Relaxed point defects in Al3In2Cu5O10 (Cmcm)

Each is one defect in a periodic cell, named by the atoms that it adds and removes. Nearby atoms may have rearranged, and its site needn't be the most stable one. Unless it was free, the lattice is the bulk crystal's, which may come from another functional.

Al in place of one O atom (Al19Cu30In12O59, charge +3), loosely relaxed in r2SCAN:
120
Lattice="7.5473 7.9164 0 7.5473 -7.9164 0 0 0 -11.4021" pbc="T T T"
Al 4.562 -2.645 -11.395
Al 7.548 -2.617 -11.396
Al 10.535 -2.643 -11.397
In 5.99 0.019 -11.388
In 9.104 0.019 -11.387
In 5.963 5.273 -11.396
In 9.134 5.274 -11.4
In 6.026 -5.276 -11.177
In 9.074 -5.272 -11.193
O 6.052 -3.305 -10.357
O 9.043 -3.309 -10.36
O 4.351 -0.975 -10.391
O 7.548 -1.019 -10.369
O 10.746 -0.976 -10.393
O 3.192 1.628 -10.386
O 11.897 1.627 -10.385
O 6.031 1.951 -10.402
O 9.063 1.951 -10.403
O 4.338 4.312 -10.395
O 7.55 4.293 -10.401
O 10.757 4.314 -10.394
O 1.526 -0.683 -10.341
O 13.57 -0.684 -10.341
Al 7.548 -7.815 -9.802
Cu 7.519 -5.758 -8.69
Cu 7.551 4.227 -8.561
Cu 6.092 -3.374 -8.519
Cu 9.007 -3.365 -8.52
Cu 4.42 -0.971 -8.538
Cu 7.547 -1.018 -8.533
Cu 10.679 -0.974 -8.54
Cu 1.816 -0.841 -8.481
Cu 13.281 -0.834 -8.481
Cu 3.232 1.656 -8.534
Cu 11.877 1.661 -8.532
Cu 6.025 1.939 -8.547
Cu 9.071 1.94 -8.548
Cu 4.365 4.322 -8.54
Cu 10.729 4.325 -8.539
O 7.547 -6.271 -6.81
O 6.058 -3.346 -6.681
O 9.041 -3.342 -6.682
O 4.36 -0.978 -6.694
O 7.548 -1.037 -6.704
O 10.739 -0.978 -6.696
O 1.539 -0.708 -6.686
O 13.559 -0.706 -6.686
O 3.212 1.662 -6.695
O 11.89 1.664 -6.693
O 6.036 1.931 -6.695
O 9.063 1.931 -6.697
O 7.55 4.241 -6.732
O 4.324 4.302 -6.692
O 10.774 4.302 -6.691
Al 7.549 -7.891 -5.749
In 5.983 -5.256 -5.717
In 9.117 -5.257 -5.729
Al 4.554 -2.631 -5.67
Al 7.55 -2.626 -5.657
Al 10.544 -2.631 -5.67
Al 3.024 0.011 -5.691
In 5.987 0.012 -5.691
In 9.112 0.011 -5.693
Al 12.074 0.011 -5.69
Al 4.544 2.647 -5.687
Al 7.549 2.648 -5.706
Al 10.553 2.647 -5.688
In 5.965 5.271 -5.724
In 9.133 5.271 -5.719
O 7.548 6.321 -4.758
O 4.355 -4.295 -4.676
O 10.742 -4.295 -4.677
O 6.041 -1.914 -4.681
O 9.058 -1.913 -4.681
O 3.202 -1.643 -4.69
O 11.897 -1.644 -4.69
O 1.507 0.747 -4.738
O 13.59 0.746 -4.736
O 4.35 0.991 -4.686
O 10.748 0.992 -4.687
O 7.55 1.06 -4.678
O 6.042 3.374 -4.702
O 9.056 3.372 -4.701
O 7.552 -4.244 -4.649
Cu 7.54 5.958 -2.987
Cu 1.759 0.95 -2.928
Cu 13.332 0.949 -2.927
Cu 6.043 3.402 -2.856
Cu 9.055 3.399 -2.856
Cu 4.442 -4.345 -2.816
Cu 7.549 -4.278 -2.798
Cu 10.656 -4.344 -2.819
Cu 6.033 -1.93 -2.831
Cu 9.064 -1.928 -2.832
Cu 3.195 -1.657 -2.844
Cu 11.907 -1.658 -2.845
Cu 4.403 0.997 -2.845
Cu 10.691 0.998 -2.846
Cu 7.55 1.07 -2.847
Al 7.545 -7.896 -1.521
O 7.547 6.218 -1.148
O 10.684 -4.325 -0.952
O 6.042 -1.923 -0.98
O 9.054 -1.923 -0.98
O 3.174 -1.63 -0.986
O 11.924 -1.63 -0.986
O 1.534 0.775 -1.041
O 13.558 0.776 -1.04
O 4.352 0.991 -0.996
O 10.743 0.99 -0.997
O 7.548 1.063 -1.013
O 6.029 3.381 -1.005
O 9.068 3.38 -1.004
O 4.416 -4.327 -0.948
O 7.547 -4.299 -0.937
Al 3.059 0.011 -0.004
Al 12.038 0.013 -0.006
Al 4.535 2.653 -0.01
Al 7.548 2.654 -0.002
Al 10.564 2.654 -0.01

Al in place of one O atom (Al19Cu30In12O59, charge -1), loosely relaxed in r2SCAN:
120
Lattice="7.5473 7.9164 0 7.5473 -7.9164 0 0 0 -11.4021" pbc="T T T"
Al 7.542 -2.661 -11.39
Al 10.512 -2.611 -11.391
Al 0.008 -0.002 -11.394
Al 12.069 0.017 -11.386
In 9.019 0.004 -11.325
In 9.104 5.23 -11.294
In 9.32 -5.371 -10.835
O 4.463 -0.939 -10.738
O 6.034 1.84 -10.511
O 6.055 -3.392 -10.384
O 7.318 -0.923 -10.384
O 10.721 -0.945 -10.388
O 1.58 -0.735 -10.403
O 13.571 -0.739 -10.389
O 11.921 1.665 -10.409
O 9.065 1.949 -10.399
O 7.494 4.185 -10.386
O 4.382 4.304 -10.394
O 10.796 4.299 -10.405
O 7.464 -6.396 -10.334
O 9.039 -3.184 -10.332
Al 5.775 0.068 -10.15
Cu 3.24 1.672 -8.798
Cu 1.609 -0.613 -8.554
Cu 11.948 1.681 -8.55
Cu 9.094 1.986 -8.556
Cu 7.419 4.152 -8.553
Cu 10.793 4.255 -8.561
Cu 7.411 -6.38 -8.51
Cu 6.049 -3.442 -8.538
Cu 9.032 -3.196 -8.499
Cu 7.344 -1.044 -8.468
Cu 10.733 -0.967 -8.543
Cu 13.533 -0.729 -8.536
Cu 5.877 1.954 -8.485
Cu 4.383 4.267 -8.537
Cu 4.807 -0.208 -8.129
O 7.499 -6.317 -6.682
O 6.041 -3.408 -6.689
O 9.026 -3.32 -6.659
O 10.734 -0.978 -6.694
O 1.494 -0.673 -6.699
O 13.558 -0.717 -6.681
O 3.165 1.683 -6.745
O 11.889 1.659 -6.688
O 9.058 1.967 -6.714
O 4.315 4.312 -6.681
O 7.498 4.253 -6.723
O 10.753 4.302 -6.716
O 7.463 -1.023 -6.61
O 6.024 1.925 -6.575
O 4.346 -0.963 -6.49
In 9.09 0.013 -5.773
In 9.092 5.298 -5.788
In 9.115 -5.279 -5.744
Al 4.522 -2.643 -5.693
Al 7.528 -2.649 -5.665
Al 10.518 -2.619 -5.665
Al 2.966 0.026 -5.664
Al 12.063 0.014 -5.691
Al 15.068 0.007 -5.682
Al 10.533 2.649 -5.706
Al 4.503 2.652 -5.704
Al 7.526 2.669 -5.697
In 5.942 5.293 -5.671
In 5.969 -5.276 -5.634
In 5.953 0.016 -5.363
O 4.308 -4.316 -4.696
O 10.7 -4.248 -4.677
O 6.016 -2.058 -4.685
O 9.036 -1.886 -4.672
O 3.108 -1.695 -4.681
O 11.862 -1.634 -4.681
O 1.446 0.736 -4.675
O 13.551 0.704 -4.681
O 10.713 0.989 -4.701
O 4.206 1.079 -4.653
O 7.645 1.115 -4.678
O 6.013 3.401 -4.678
O 9.049 3.418 -4.718
O 7.537 6.32 -4.684
O 7.582 -4.273 -4.616
Cu 6.101 -2.553 -2.894
Cu 3.002 -1.82 -2.876
Cu 8.067 1.258 -2.871
Cu 6.018 3.419 -2.858
Cu 9.121 3.523 -2.856
Cu 4.301 -4.375 -2.849
Cu 10.61 -4.2 -2.808
Cu 9.051 -1.872 -2.821
Cu 11.864 -1.637 -2.83
Cu 13.559 0.674 -2.836
Cu 1.392 0.794 -2.808
Cu 10.687 0.961 -2.838
Cu 3.87 1.339 -2.796
Cu 7.611 6.308 -2.836
Cu 7.805 -4.391 -2.747
In 5.936 -0.081 -2.084
O 6.1 -2.161 -1.073
O 3.124 -1.787 -1.064
O 7.615 1.077 -1.06
O 4.365 -4.357 -1.006
O 10.728 -4.222 -0.953
O 9.017 -1.87 -0.967
O 11.871 -1.637 -0.983
O 1.48 0.706 -0.956
O 13.573 0.681 -0.998
O 10.712 0.965 -0.98
O 6.064 3.394 -1.029
O 9.074 3.379 -0.995
O 7.574 6.3 -0.987
O 7.759 -4.349 -0.883
O 4.114 1.152 -0.874
Al 2.998 -0.144 -0.175
In 6.057 -5.285 -0.052
Al 4.596 2.733 -0.094
Al 4.603 -2.646 -0.047
Al 7.543 2.607 -0.037
Al 10.577 2.624 -0.001
In 5.972 5.311 -0.012

Al in place of one O atom (Al19Cu30In12O59, charge -3), loosely relaxed in r2SCAN:
120
Lattice="7.5473 7.9164 0 7.5473 -7.9164 0 0 0 -11.4021" pbc="T T T"
In 8.952 -5.386 -11.39
In 9.147 0.009 -11.389
In 9.158 5.219 -11.383
In 6.173 -5.332 -10.9
O 1.481 -0.759 -10.497
O 13.596 -0.835 -10.487
O 3.249 1.563 -10.491
O 6.059 -3.181 -10.396
O 9.065 -3.187 -10.413
O 4.315 -0.999 -10.432
O 7.537 -0.959 -10.403
O 10.795 -0.988 -10.415
O 11.832 1.567 -10.423
O 6.029 1.917 -10.443
O 9.068 1.927 -10.428
O 4.302 4.24 -10.444
O 7.536 4.189 -10.422
O 10.781 4.25 -10.391
Cu 8.767 -4.94 -8.894
Cu 9.161 -2.731 -8.562
Cu 4.318 -0.945 -8.585
Cu 7.429 -0.929 -8.579
Cu 10.862 -0.891 -8.564
Cu 13.655 -0.637 -8.569
Cu 1.238 -0.348 -8.603
Cu 3.213 1.561 -8.613
Cu 5.973 1.904 -8.587
Cu 9.103 1.935 -8.581
Cu 4.277 4.247 -8.586
Cu 7.5 4.17 -8.588
Cu 10.828 4.194 -8.551
Cu 6.302 -4.151 -8.527
Cu 12.177 1.717 -8.513
Al 7.176 -6.421 -8.365
O 7.521 4.219 -6.753
O 9.069 -3.152 -6.705
O 4.32 -0.999 -6.732
O 7.489 -1.008 -6.748
O 10.768 -0.943 -6.706
O 1.477 -0.725 -6.698
O 3.266 1.59 -6.721
O 6.024 1.928 -6.727
O 9.052 1.929 -6.726
O 4.303 4.278 -6.726
O 10.771 4.256 -6.702
O 7.366 -6.429 -6.55
O 6.019 -3.363 -6.649
O 13.546 -0.765 -6.632
O 11.891 1.66 -6.604
In 9.076 -5.247 -6.118
In 9.096 0.004 -5.76
In 9.125 5.27 -5.789
Al 4.552 -2.644 -5.729
Al 7.516 -2.628 -5.719
Al 10.518 -2.634 -5.669
Al 2.963 -0.008 -5.713
In 5.936 0.012 -5.728
Al 12.08 -0.001 -5.673
Al 4.493 2.628 -5.711
Al 7.528 2.637 -5.735
Al 10.543 2.625 -5.688
In 5.936 5.254 -5.725
Al 7.528 7.87 -5.604
In 5.953 -5.262 -5.522
O 10.658 -4.337 -4.767
O 1.514 0.757 -4.753
O 7.641 -4.233 -4.743
O 6.026 -1.893 -4.716
O 9.018 -1.853 -4.695
O 3.195 -1.672 -4.732
O 11.844 -1.697 -4.699
O 4.339 0.968 -4.717
O 10.684 0.967 -4.69
O 7.529 1.056 -4.723
O 6 3.344 -4.735
O 9.029 3.365 -4.736
O 7.55 6.247 -4.701
O 4.297 -4.276 -4.634
O 13.519 0.655 -4.603
Cu 10.586 -4.375 -2.895
Cu 7.628 -4.166 -2.893
Cu 6.028 -1.881 -2.876
Cu 9.039 -1.836 -2.858
Cu 3.193 -1.713 -2.878
Cu 11.844 -1.704 -2.86
Cu 1.544 0.731 -2.918
Cu 4.368 0.935 -2.89
Cu 10.68 0.939 -2.858
Cu 7.564 1.058 -2.881
Cu 5.979 3.323 -2.884
Cu 9.082 3.363 -2.876
Cu 7.581 6.22 -2.885
Cu 4.415 -4.323 -2.773
Cu 13.538 0.689 -2.775
O 7.538 -4.137 -1.077
O 1.499 0.622 -1.082
O 4.342 0.94 -1.068
O 7.558 6.174 -1.073
O 10.64 -4.36 -1.022
O 6.04 -1.861 -1.043
O 9.05 -1.856 -1.024
O 3.228 -1.726 -1.027
O 11.856 -1.708 -1.028
O 13.626 0.688 -0.951
O 10.759 0.948 -1.034
O 7.559 1.042 -1.044
O 5.999 3.305 -1.037
O 9.093 3.328 -1.02
O 4.464 -4.362 -0.93
Al 2.993 -0.053 -0.052
Al 4.469 2.597 -0.054
Al 7.545 7.767 -0.136
Al 4.607 -2.688 -0.005
Al 10.511 -2.67 -0.044
Al 7.526 -2.611 -0.024
In 5.952 0.005 -0.023
Al 12.118 -0.016 -0.015
Al 7.555 2.609 -0.03
Al 10.644 2.606 -0.026
In 5.939 5.203 -0.044

Al in place of one O atom (Al19Cu30In12O59, charge +2, atomic moments summing to 0.7 μB), loosely relaxed in r2SCAN:
120
Lattice="7.5473 7.9164 0 7.5473 -7.9164 0 0 0 -11.4021" pbc="T T T"
In 5.993 0.021 -11.395
In 9.104 0.023 -11.394
In 6.077 -5.28 -11.092
In 9.019 -5.281 -11.09
O 6.047 -3.263 -10.363
O 9.05 -3.263 -10.363
O 4.359 -0.971 -10.399
O 7.549 -0.999 -10.376
O 10.737 -0.971 -10.399
O 1.559 -0.738 -10.366
O 13.537 -0.738 -10.366
O 3.202 1.62 -10.381
O 11.895 1.62 -10.381
O 6.03 1.953 -10.409
O 9.066 1.954 -10.408
O 4.331 4.306 -10.399
O 7.549 4.285 -10.418
O 10.765 4.307 -10.399
Al 7.548 7.814 -9.681
Cu 7.55 -5.865 -8.747
Cu 6.024 1.945 -8.555
Cu 9.073 1.945 -8.555
Cu 7.549 4.239 -8.573
Cu 6.089 -3.34 -8.521
Cu 9.008 -3.339 -8.521
Cu 4.45 -0.976 -8.546
Cu 7.548 -1.013 -8.542
Cu 10.648 -0.976 -8.546
Cu 1.904 -0.892 -8.469
Cu 13.193 -0.89 -8.469
Cu 3.227 1.644 -8.53
Cu 11.87 1.644 -8.53
Cu 4.358 4.33 -8.543
Cu 10.738 4.33 -8.544
O 7.548 -6.262 -6.809
O 6.054 -3.334 -6.678
O 9.043 -3.334 -6.677
O 4.367 -0.972 -6.697
O 7.549 -1.028 -6.709
O 10.73 -0.971 -6.697
O 1.557 -0.704 -6.667
O 13.539 -0.704 -6.667
O 3.212 1.668 -6.689
O 11.885 1.668 -6.69
O 6.035 1.94 -6.702
O 9.062 1.94 -6.701
O 7.549 4.249 -6.738
O 4.318 4.305 -6.69
O 10.778 4.306 -6.691
Al 7.548 -7.884 -5.766
In 5.987 -5.251 -5.733
In 9.109 -5.251 -5.733
Al 4.559 -2.627 -5.671
Al 7.548 -2.621 -5.662
Al 10.538 -2.626 -5.671
Al 3.023 0.015 -5.683
In 5.986 0.02 -5.7
In 9.111 0.02 -5.7
Al 12.073 0.016 -5.683
Al 4.54 2.654 -5.688
Al 7.548 2.655 -5.715
Al 10.558 2.654 -5.688
In 5.959 5.282 -5.727
In 9.137 5.282 -5.726
O 7.548 6.329 -4.765
O 4.361 -4.292 -4.672
O 10.736 -4.292 -4.673
O 7.548 -4.233 -4.652
O 6.044 -1.901 -4.688
O 9.052 -1.901 -4.687
O 3.213 -1.643 -4.69
O 11.884 -1.643 -4.69
O 1.506 0.757 -4.73
O 13.591 0.758 -4.73
O 4.353 0.997 -4.687
O 10.743 0.997 -4.687
O 7.549 1.069 -4.686
O 6.04 3.38 -4.709
O 9.057 3.38 -4.709
Cu 7.547 6.006 -2.991
Cu 1.736 0.968 -2.915
Cu 13.36 0.97 -2.915
Cu 7.549 1.077 -2.855
Cu 6.03 3.397 -2.862
Cu 9.067 3.396 -2.862
Cu 4.469 -4.356 -2.807
Cu 10.628 -4.355 -2.807
Cu 7.548 -4.266 -2.798
Cu 6.042 -1.914 -2.842
Cu 9.055 -1.913 -2.841
Cu 3.215 -1.665 -2.848
Cu 11.883 -1.665 -2.848
Cu 4.396 0.999 -2.845
Cu 10.7 0.999 -2.845
Al 7.548 -7.884 -1.451
O 7.548 6.215 -1.156
O 6.047 -1.907 -0.997
O 9.05 -1.906 -0.996
O 3.194 -1.641 -0.997
O 11.903 -1.641 -0.997
O 1.543 0.784 -1.03
O 13.552 0.784 -1.03
O 4.346 0.987 -0.997
O 10.75 0.987 -0.997
O 7.549 1.07 -1.022
O 6.017 3.373 -1.012
O 9.08 3.373 -1.012
O 4.442 -4.339 -0.939
O 7.549 -4.272 -0.948
O 10.655 -4.339 -0.939
Al 4.577 -2.648 -0.002
Al 7.548 -2.607 -0.006
Al 10.52 -2.648 -0.002
Al 3.046 0.006 -0.001
Al 12.05 0.006 -0.001
Al 4.508 2.649 -0.01
Al 10.589 2.649 -0.01
Al 7.548 2.651 -0.006
In 5.95 5.263 -0.01
In 9.146 5.264 -0.011

Al in place of one Cu atom (Al19Cu29In12O60, charge +2), loosely relaxed in r2SCAN:
120
Lattice="7.5473 7.9164 0 7.5473 -7.9164 0 0 0 -11.4021" pbc="T T T"
In 9.102 -5.267 -11.397
O 7.55 -6.318 -10.381
O 6.03 -3.352 -10.399
O 9.056 -3.357 -10.398
O 4.345 -0.957 -10.386
O 7.531 -1.032 -10.388
O 10.748 -0.988 -10.399
O 1.52 -0.714 -10.393
O 13.588 -0.719 -10.4
O 11.892 1.657 -10.4
O 6.017 1.912 -10.388
O 9.048 1.921 -10.399
O 7.54 4.234 -10.382
O 4.351 4.284 -10.394
O 10.747 4.304 -10.397
O 3.194 1.656 -10.242
Cu 7.496 -6.331 -8.552
Cu 6.015 -3.356 -8.552
Cu 9.058 -3.326 -8.552
Cu 4.387 -0.996 -8.552
Cu 7.541 -1.05 -8.552
Cu 10.726 -0.972 -8.552
Cu 1.532 -0.706 -8.553
Cu 13.555 -0.714 -8.553
Al 3.591 1.391 -8.553
Cu 11.914 1.658 -8.553
Cu 6.051 1.927 -8.552
Cu 9.073 1.918 -8.553
Cu 7.558 4.225 -8.552
Cu 4.369 4.307 -8.553
Cu 10.735 4.289 -8.553
O 3.194 1.656 -6.863
O 7.549 -6.317 -6.722
O 6.029 -3.352 -6.706
O 9.055 -3.356 -6.707
O 4.345 -0.956 -6.717
O 7.531 -1.032 -6.716
O 10.747 -0.987 -6.705
O 1.52 -0.713 -6.712
O 13.587 -0.719 -6.705
O 11.891 1.658 -6.705
O 6.017 1.912 -6.716
O 9.047 1.921 -6.706
O 7.539 4.234 -6.722
O 4.351 4.285 -6.712
O 10.746 4.305 -6.708
In 5.968 -5.281 -5.692
In 9.102 -5.267 -5.708
Al 4.544 -2.658 -5.693
Al 7.541 -2.636 -5.703
Al 10.543 -2.632 -5.703
Al 2.988 -0.023 -5.678
In 9.118 -0.001 -5.699
Al 12.087 0.001 -5.7
Al 15.086 0.006 -5.704
Al 7.563 2.647 -5.693
Al 10.551 2.633 -5.701
Al 4.56 2.669 -5.68
In 5.98 5.29 -5.69
In 9.12 5.27 -5.693
In 5.976 -0.004 -5.65
O 4.339 -4.296 -4.704
O 10.74 -4.316 -4.722
O 7.538 -4.231 -4.691
O 6.024 -1.925 -4.705
O 9.05 -1.923 -4.708
O 3.211 -1.651 -4.71
O 11.89 -1.667 -4.706
O 1.526 0.735 -4.723
O 13.586 0.714 -4.706
O 4.303 1.014 -4.743
O 10.744 0.98 -4.705
O 7.541 1.054 -4.689
O 6.043 3.354 -4.71
O 9.06 3.357 -4.706
O 7.564 6.33 -4.692
Cu 4.354 -4.305 -2.851
Cu 10.719 -4.318 -2.852
Cu 7.543 -4.218 -2.852
Cu 6.009 -1.939 -2.851
Cu 9.07 -1.927 -2.851
Cu 3.201 -1.656 -2.852
Cu 11.901 -1.669 -2.852
Cu 1.542 0.737 -2.852
Cu 13.564 0.714 -2.852
Cu 4.298 1.026 -2.852
Cu 10.729 0.976 -2.852
Cu 7.551 1.071 -2.85
Cu 6.023 3.344 -2.851
Cu 9.085 3.352 -2.851
Cu 7.567 6.352 -2.851
O 4.34 -4.297 -0.998
O 10.741 -4.316 -0.981
O 7.539 -4.231 -1.012
O 6.025 -1.925 -0.998
O 9.05 -1.924 -0.995
O 3.212 -1.652 -0.993
O 11.891 -1.668 -0.997
O 1.527 0.734 -0.98
O 13.587 0.714 -0.997
O 4.304 1.014 -0.96
O 10.745 0.98 -0.998
O 7.542 1.054 -1.012
O 6.043 3.354 -0.992
O 9.06 3.356 -0.997
O 7.565 6.33 -1.011
In 5.975 -0.004 -0.052
In 5.97 -5.281 -0.01
Al 4.545 -2.658 -0.01
Al 7.542 -2.636 0
Al 10.543 -2.632 0
Al 2.989 -0.024 -0.025
In 9.121 -0.003 -0.003
Al 12.088 0 -0.003
Al 15.087 0.006 0.001
Al 7.563 2.647 -0.009
Al 10.552 2.633 -0.002
Al 4.561 2.668 -0.023
In 5.981 5.29 -0.012
In 9.12 5.269 -0.01

Al in place of one Cu atom (Al19Cu29In12O60, charge +1, atomic moments summing to 0.7 μB), loosely relaxed in r2SCAN:
120
Lattice="7.5473 7.9164 0 7.5473 -7.9164 0 0 0 -11.4021" pbc="T T T"
In 9.11 -5.27 -11.399
O 7.546 -6.32 -10.385
O 6.035 -3.358 -10.402
O 9.056 -3.353 -10.4
O 4.349 -0.987 -10.419
O 7.537 -1.037 -10.389
O 10.748 -0.985 -10.4
O 1.515 -0.717 -10.401
O 13.585 -0.718 -10.402
O 11.893 1.656 -10.402
O 6.04 1.921 -10.417
O 9.052 1.921 -10.402
O 7.543 4.236 -10.385
O 4.351 4.291 -10.399
O 10.746 4.297 -10.401
O 3.177 1.67 -10.291
Cu 7.496 -6.339 -8.552
Cu 6.014 -3.356 -8.552
Cu 9.062 -3.321 -8.552
Cu 7.538 -1.051 -8.552
Cu 4.375 -0.979 -8.553
Cu 10.728 -0.974 -8.552
Cu 1.555 -0.699 -8.553
Cu 13.556 -0.715 -8.553
Al 3.561 1.401 -8.552
Cu 11.915 1.661 -8.553
Cu 6.025 1.922 -8.552
Cu 9.072 1.922 -8.552
Cu 7.551 4.219 -8.552
Cu 4.375 4.295 -8.552
Cu 10.736 4.295 -8.553
O 3.178 1.671 -6.814
O 7.546 -6.319 -6.72
O 6.035 -3.357 -6.702
O 9.056 -3.353 -6.704
O 4.35 -0.985 -6.686
O 7.537 -1.036 -6.717
O 10.747 -0.984 -6.704
O 1.515 -0.716 -6.704
O 13.585 -0.717 -6.703
O 11.893 1.657 -6.703
O 6.04 1.922 -6.687
O 9.052 1.922 -6.703
O 7.543 4.236 -6.719
O 4.351 4.292 -6.706
O 10.747 4.298 -6.704
In 5.97 -5.279 -5.695
In 9.109 -5.271 -5.705
Al 4.545 -2.649 -5.694
Al 7.544 -2.635 -5.703
Al 10.546 -2.632 -5.702
Al 2.993 -0.02 -5.683
In 5.974 0 -5.672
In 9.117 -0.001 -5.702
Al 12.088 0.002 -5.701
Al 15.089 0.004 -5.703
Al 7.555 2.643 -5.694
Al 10.55 2.636 -5.703
Al 4.558 2.662 -5.686
In 5.978 5.287 -5.695
In 9.119 5.271 -5.699
O 4.341 -4.296 -4.703
O 10.744 -4.304 -4.715
O 7.544 -4.232 -4.69
O 6.034 -1.925 -4.702
O 9.054 -1.922 -4.706
O 3.198 -1.657 -4.7
O 11.891 -1.659 -4.705
O 1.518 0.728 -4.717
O 13.584 0.716 -4.706
O 4.31 1.009 -4.731
O 7.547 1.047 -4.685
O 10.745 0.982 -4.706
O 6.04 3.364 -4.702
O 9.058 3.356 -4.706
O 7.556 6.327 -4.691
Cu 4.354 -4.303 -2.852
Cu 10.727 -4.306 -2.851
Cu 7.549 -4.217 -2.851
Cu 6.02 -1.939 -2.851
Cu 9.072 -1.924 -2.851
Cu 3.179 -1.665 -2.852
Cu 11.902 -1.66 -2.852
Cu 1.534 0.725 -2.852
Cu 13.562 0.711 -2.852
Cu 4.308 1.016 -2.852
Cu 10.727 0.978 -2.852
Cu 7.559 1.063 -2.851
Cu 6.021 3.359 -2.851
Cu 9.082 3.352 -2.852
Cu 7.556 6.347 -2.852
O 4.341 -4.297 -0.999
O 10.745 -4.305 -0.987
O 7.544 -4.234 -1.012
O 6.034 -1.926 -1
O 9.054 -1.922 -0.995
O 3.198 -1.658 -1.003
O 11.891 -1.66 -0.998
O 1.518 0.728 -0.986
O 13.584 0.715 -0.997
O 4.31 1.008 -0.972
O 7.547 1.046 -1.016
O 10.745 0.981 -0.998
O 6.04 3.362 -1
O 9.058 3.355 -0.997
O 7.555 6.326 -1.013
In 5.969 -5.279 -0.008
Al 4.545 -2.65 -0.009
Al 7.544 -2.637 0.001
Al 10.546 -2.634 0
Al 2.993 -0.021 -0.02
In 5.973 -0.001 -0.03
In 9.119 -0.001 0
Al 12.087 0.001 -0.002
Al 15.089 0.002 0
Al 7.555 2.643 -0.008
Al 10.55 2.634 0
Al 4.558 2.661 -0.016
In 5.978 5.286 -0.008
In 9.118 5.271 -0.004

In in place of one O atom (Al18Cu30In13O59, charge +1), loosely relaxed in r2SCAN:
120
Lattice="7.5473 7.9164 0 7.5473 -7.9164 0 0 0 -11.4021" pbc="T T T"
Al 7.547 -2.619 -11.38
In 6.078 -5.349 -11.299
In 9.019 -5.347 -11.306
O 1.462 -0.729 -10.457
O 13.633 -0.729 -10.459
O 6.014 -3.319 -10.381
O 9.082 -3.318 -10.383
O 4.322 -0.996 -10.411
O 7.547 -1.025 -10.37
O 10.772 -0.996 -10.412
O 3.188 1.612 -10.4
O 11.905 1.612 -10.399
O 6.027 1.911 -10.419
O 9.067 1.911 -10.419
O 7.548 4.213 -10.423
O 4.341 4.267 -10.41
O 10.753 4.267 -10.41
Cu 7.558 -6.912 -9.679
Cu 4.343 -0.95 -8.567
Cu 10.752 -0.947 -8.567
Cu 1.503 -0.715 -8.602
Cu 13.593 -0.71 -8.603
Cu 6.013 1.926 -8.572
Cu 9.081 1.925 -8.572
Cu 7.551 4.206 -8.588
Cu 4.368 4.293 -8.564
Cu 10.726 4.294 -8.563
Cu 5.816 -3.133 -8.521
Cu 9.285 -3.123 -8.522
Cu 7.548 -1.014 -8.539
Cu 3.144 1.683 -8.544
Cu 11.945 1.681 -8.543
In 7.558 -4.979 -8.264
O 1.503 -0.672 -6.758
O 13.591 -0.669 -6.76
O 7.548 4.256 -6.759
O 7.547 -1.02 -6.708
O 4.349 -0.947 -6.722
O 10.745 -0.947 -6.722
O 3.164 1.714 -6.689
O 11.929 1.714 -6.689
O 6.032 1.947 -6.724
O 9.062 1.946 -6.723
O 4.332 4.321 -6.717
O 10.762 4.321 -6.715
O 6.03 -3.338 -6.644
O 9.064 -3.338 -6.644
O 7.548 -6.206 -6.495
In 5.971 5.306 -5.758
In 9.124 5.305 -5.753
Al 7.547 -7.887 -5.729
Al 4.536 -2.601 -5.681
Al 7.547 -2.582 -5.652
Al 10.558 -2.6 -5.682
Al 3.009 0.029 -5.736
In 5.973 0.039 -5.705
In 9.121 0.039 -5.704
Al 12.085 0.029 -5.735
Al 4.55 2.67 -5.72
Al 7.547 2.672 -5.722
Al 10.544 2.67 -5.719
In 5.938 -5.255 -5.47
In 9.157 -5.256 -5.465
O 7.546 6.333 -4.767
O 4.295 -4.239 -4.661
O 10.8 -4.238 -4.662
O 6.025 -1.863 -4.688
O 9.07 -1.863 -4.688
O 3.193 -1.63 -4.732
O 11.902 -1.63 -4.734
O 1.544 0.667 -4.709
O 13.55 0.668 -4.709
O 4.345 1.019 -4.721
O 10.749 1.018 -4.721
O 7.546 1.081 -4.704
O 6.045 3.393 -4.737
O 9.049 3.392 -4.736
O 7.547 -4.142 -4.61
Cu 3.186 -1.667 -2.875
Cu 11.912 -1.668 -2.875
Cu 1.599 0.632 -2.886
Cu 13.495 0.635 -2.887
Cu 4.366 0.979 -2.868
Cu 10.729 0.98 -2.868
Cu 7.546 1.063 -2.864
Cu 6.016 3.361 -2.881
Cu 9.08 3.357 -2.88
Cu 7.544 6.232 -2.947
Cu 4.363 -4.296 -2.807
Cu 10.735 -4.293 -2.808
Cu 7.545 -4.111 -2.787
Cu 6.01 -1.869 -2.835
Cu 9.084 -1.869 -2.835
O 1.525 0.65 -1.061
O 13.569 0.652 -1.062
O 7.547 6.176 -1.117
O 4.423 -4.356 -0.958
O 10.673 -4.355 -0.96
O 7.546 -4.188 -0.977
O 6.038 -1.911 -0.987
O 9.057 -1.911 -0.988
O 3.202 -1.697 -1.014
O 11.893 -1.697 -1.014
O 4.334 0.958 -1.011
O 7.547 1.021 -1.026
O 10.761 0.958 -1.012
O 6.014 3.319 -1.024
O 9.081 3.318 -1.024
Al 7.546 7.79 -0.332
Al 4.56 -2.674 -0.014
Al 10.535 -2.673 -0.015
Al 3.014 -0.028 -0.031
In 5.968 -0.005 0.001
In 9.126 -0.005 0
Al 12.081 -0.028 -0.032
Al 4.509 2.609 -0.016
Al 7.547 2.61 -0.029
Al 10.586 2.609 -0.016
In 5.957 5.22 -0.021
In 9.138 5.22 -0.023
